Relaxed point defects in FeGaAs2O8 (I-4)

Each is one defect in a periodic cell, named by the atoms that it adds and removes. Nearby atoms may have rearranged, and its site needn't be the most stable one. Unless it was free, the lattice is the bulk crystal's, which may come from another functional.

One O vacancy (As16Fe8Ga8O63), relaxed in r2SCAN+U:
95
Lattice="-7.2866 -7.2866 0 7.2866 -7.2866 0 0 -14.5731 15.3091" pbc="T T T"
Ga -3.645 -10.875 0.065
Fe 0.072 -14.663 0.217
O -4.106 -5.263 0.871
O -0.606 -1.698 0.912
O 3.926 -9.533 0.975
O -0.535 -8.721 1.006
O 0.54 -5.763 0.951
O -3.267 -9.379 1.06
O 3.255 -5.068 1.074
O 0.739 -13.617 1.588
As 5.323 -9.243 1.868
As 1.857 -5.434 1.941
As -1.876 -9.058 1.961
As 2.179 -12.938 2.197
O 5.631 -10.591 2.835
O 5.084 -7.836 2.765
O 2.165 -6.82 2.847
O -5.848 -11.398 2.896
O 1.653 -11.447 2.854
O -1.48 -10.411 2.877
O -2.197 -7.672 2.875
Ga 3.569 -14.374 3.707
Fe 7.158 -11.003 3.839
Fe 0.102 -10.946 3.756
Ga 3.664 -7.298 3.783
O 2.789 -15.884 4.358
O -3.107 -13.09 4.7
O -0.375 -12.463 4.763
O 0.512 -9.422 4.777
O 3.223 -8.725 4.838
O -0.542 -5.263 4.813
O 0.233 -16.753 4.859
O 4.015 -13.155 4.989
As 1.689 -16.297 5.567
As -1.76 -12.79 5.663
As 1.841 -9.056 5.739
As 5.446 -12.863 5.835
O 2.276 -17.625 6.405
O 1.457 -14.964 6.569
O -1.486 -14.154 6.616
O -2.106 -11.43 6.59
O -5.796 -14.984 6.676
O 2.183 -10.409 6.677
O -2.11 -18.772 6.759
O 5.789 -14.227 6.758
Fe -3.629 -10.893 7.53
Ga -0.003 -14.562 7.608
Fe -3.626 -18.201 7.7
Ga -7.262 -14.619 7.707
O -4.205 -12.366 8.525
O 4.186 -16.735 8.584
O -0.39 -16.04 8.615
O 0.417 -13.082 8.597
O 0.407 -20.412 8.697
O -3.114 -16.678 8.658
O 3.136 -12.421 8.673
O -0.365 -8.836 8.679
As 1.806 -20.021 9.553
As -1.742 -16.352 9.575
As 5.52 -16.436 9.564
As 1.763 -12.788 9.569
O -2.125 -22.371 10.496
O 2.244 -21.34 10.498
O -5.851 -18.732 10.525
O 1.491 -18.656 10.487
O 5.787 -17.819 10.49
O -1.432 -17.735 10.481
O -2.06 -15.005 10.533
O 2.102 -14.17 10.469
Fe 3.711 -21.845 11.544
Ga 0.021 -18.208 11.483
Ga 7.255 -18.245 11.499
Fe 3.632 -14.606 11.464
O 0.447 -24.012 12.397
O -3.19 -20.346 12.404
O -4.102 -16.117 12.443
O -0.469 -19.668 12.464
O 0.469 -16.752 12.493
O 3.184 -16.094 12.506
O 6.833 -19.67 12.563
O 4.156 -20.423 12.672
As 1.809 -23.744 13.352
As -1.858 -19.977 13.366
As 1.826 -16.441 13.437
As 5.508 -19.956 13.56
O 2.075 -25.139 14.259
O 1.485 -22.394 14.3
O -1.515 -21.327 14.309
O -2.231 -18.615 14.281
O -2.148 -25.817 14.385
O -5.798 -22.383 14.383
O 2.151 -17.807 14.372
O 5.908 -21.183 14.625
Fe -0.002 -21.833 15.281
Ga -3.751 -18.302 15.273
